Relaxed structures: Fm-3m Ni(111) on Fddd TiSi2(010)

4 cells of Ni(111) on 1 of TiSi2(010), with [1-10] along [100]; the film is strained by +0.1% and −2.6% in the plane and +1.4% along its normal. The learned potential PET-MAD placed the film on the substrate, for up to three pairs of terminations. DFT then relaxed up to 6 Å on each side of the interface, with the rest of the substrate held and the rest of the film rigid, and the same atoms of each slab alone.

The interface (Ni24Si12Ti6), relaxed in r2SCAN+rVV10:
42
Lattice="4.7772 0 0 2.3886 4.2541 0 0 0 38.4" pbc="T T F"
Si 3.573 2.115 7.675
Ti 2.394 4.252 8.209
Si 5.971 2.13 8.95
Si 2.391 0 9.354
Ti 3.581 2.128 10.282
Si 4.777 0.001 10.965
Si 5.968 2.126 11.522
Ti 2.389 0.001 12.255
Si 3.583 2.127 12.98
Si 0 0 13.601
Ti 1.201 2.128 14.367
Si 2.406 0.007 15.047
Si 3.597 2.146 15.648
Ti 0.021 0.019 16.39
Si 1.21 2.139 17.101
Si 2.539 0.009 17.867
Ti 3.55 2.237 18.407
Si 0.257 0.293 18.908
Ni 5.477 3.441 20.189
Ni 1.883 1.268 20.398
Ni 4.276 1.326 20.688
Ni 3.093 3.361 20.689
Ni 3.023 0.508 22.538
Ni 1.813 2.634 22.537
Ni 0.653 0.525 22.648
Ni 4.239 2.665 22.642
Ni 3.028 1.916 24.59
Ni 5.424 1.923 24.624
Ni 6.612 4.041 24.59
Ni 4.232 4.051 24.623
Ni 1.834 1.182 26.622
Ni 4.223 1.182 26.622
Ni 3.029 3.309 26.622
Ni 5.417 3.309 26.622
Ni 0.64 0.473 28.652
Ni 3.028 0.473 28.652
Ni 1.834 2.6 28.652
Ni 4.223 2.6 28.652
Ni 3.028 1.891 30.683
Ni 5.417 1.891 30.683
Ni 4.223 4.018 30.683
Ni 6.611 4.018 30.683

The strained slab of Fm-3m Ni(111) alone (Ni24), relaxed in r2SCAN+rVV10:
24
Lattice="4.7772 0 0 2.3886 4.2541 0 0 0 24" pbc="T T F"
Ni 1.866 1.263 6.98
Ni 4.255 1.263 6.98
Ni 3.06 3.39 6.98
Ni 5.449 3.39 6.98
Ni 0.676 0.548 8.976
Ni 3.065 0.548 8.976
Ni 1.87 2.675 8.976
Ni 4.259 2.675 8.976
Ni 3.056 1.955 10.989
Ni 5.445 1.955 10.989
Ni 4.251 4.082 10.989
Ni 6.639 4.082 10.989
Ni 1.861 1.239 13.015
Ni 4.25 1.239 13.015
Ni 3.056 3.366 13.015
Ni 5.444 3.366 13.015
Ni 0.667 0.53 15.045
Ni 3.056 0.53 15.045
Ni 1.861 2.657 15.045
Ni 4.25 2.657 15.045
Ni 3.056 1.948 17.076
Ni 5.444 1.948 17.076
Ni 4.25 4.075 17.076
Ni 6.639 4.075 17.076
